Relaxed crystal structures

Ca7NbSi4O17F (Pc), relaxed in r2SCAN:
{"group": "Pc", "cell": {"a": 7.382, "b": 10.436, "c": 10.824, "beta": 109.7}, "sites": [["Ca", "2a", 0, 0.1197, 0], ["Ca", "2a", 0.1358, 0.3345, 0.7345], ["Ca", "2a", 0.2054, 0.1479, 0.3773], ["Ca", "2a", 0.3299, 0.3643, 0.152], ["Ca", "2a", 0.5132, 0.1294, 0.9783], ["Ca", "2a", 0.647, 0.3466, 0.7478], ["Ca", "2a", 0.7135, 0.1677, 0.3908], ["Nb", "2a", 0.8258, 0.3603, 0.1271], ["Si", "2a", 0.0321, 0.4321, 0.4495], ["Si", "2a", 0.3347, 0.0535, 0.6924], ["Si", "2a", 0.4492, 0.4458, 0.4323], ["Si", "2a", 0.8959, 0.0581, 0.7018], ["O", "2a", 0.0158, 0.2805, 0.4687], ["O", "2a", 0.0565, 0.2629, 0.1862], ["O", "2a", 0.1131, 0.0306, 0.6942], ["O", "2a", 0.2602, 0.4733, 0.4776], ["O", "2a", 0.3155, 0.002, 0.5481], ["O", "2a", 0.3912, 0.2021, 0.727], ["O", "2a", 0.4181, 0.4694, 0.8011], ["O", "2a", 0.4561, 0.0348, 0.3138], ["O", "2a", 0.4541, 0.2974, 0.3941], ["O", "2a", 0.6244, 0.4877, 0.5627], ["O", "2a", 0.6418, 0.271, 0.1788], ["O", "2a", 0.7518, 0.2797, 0.9635], ["O", "2a", 0.7622, 0.0058, 0.5608], ["O", "2a", 0.8745, 0.2091, 0.7253], ["O", "2a", 0.9067, 0.4871, 0.3052], ["O", "2a", 0.9031, 0.0236, 0.3302], ["O", "2a", 1.0053, 0.4953, 0.0756], ["F", "2a", 0.233, 0.2528, 0.9564]]}

Ca7TaSi4O17F (Pc), relaxed in r2SCAN:
{"group": "Pc", "cell": {"a": 7.381, "b": 10.442, "c": 10.808, "beta": 109.7}, "sites": [["Ca", "2a", 0, 0.1205, 0], ["Ca", "2a", 0.1373, 0.3321, 0.7327], ["Ca", "2a", 0.2056, 0.1474, 0.3767], ["Ca", "2a", 0.3334, 0.3626, 0.1528], ["Ca", "2a", 0.5148, 0.1297, 0.9786], ["Ca", "2a", 0.6466, 0.3457, 0.748], ["Ca", "2a", 0.7138, 0.1675, 0.39], ["Ta", "2a", 0.8263, 0.3621, 0.127], ["Si", "2a", 0.0315, 0.4311, 0.4491], ["Si", "2a", 0.3353, 0.053, 0.692], ["Si", "2a", 0.4478, 0.4465, 0.4323], ["Si", "2a", 0.8961, 0.0585, 0.7014], ["O", "2a", 0.0176, 0.2798, 0.4698], ["O", "2a", 0.0577, 0.2637, 0.1863], ["O", "2a", 0.1136, 0.0317, 0.6941], ["O", "2a", 0.259, 0.4738, 0.4781], ["O", "2a", 0.3156, 0.0012, 0.5475], ["O", "2a", 0.393, 0.2014, 0.7263], ["O", "2a", 0.4167, 0.4694, 0.8006], ["O", "2a", 0.456, 0.0354, 0.3135], ["O", "2a", 0.4551, 0.298, 0.3955], ["O", "2a", 0.6226, 0.4896, 0.5629], ["O", "2a", 0.643, 0.2701, 0.1791], ["O", "2a", 0.7522, 0.2799, 0.9629], ["O", "2a", 0.7628, 0.006, 0.5603], ["O", "2a", 0.8743, 0.2096, 0.7245], ["O", "2a", 0.9057, 0.4844, 0.3037], ["O", "2a", 0.9034, 0.023, 0.3301], ["O", "2a", 0.0003, 0.4963, 0.0739], ["F", "2a", 0.2337, 0.2532, 0.9554]]}
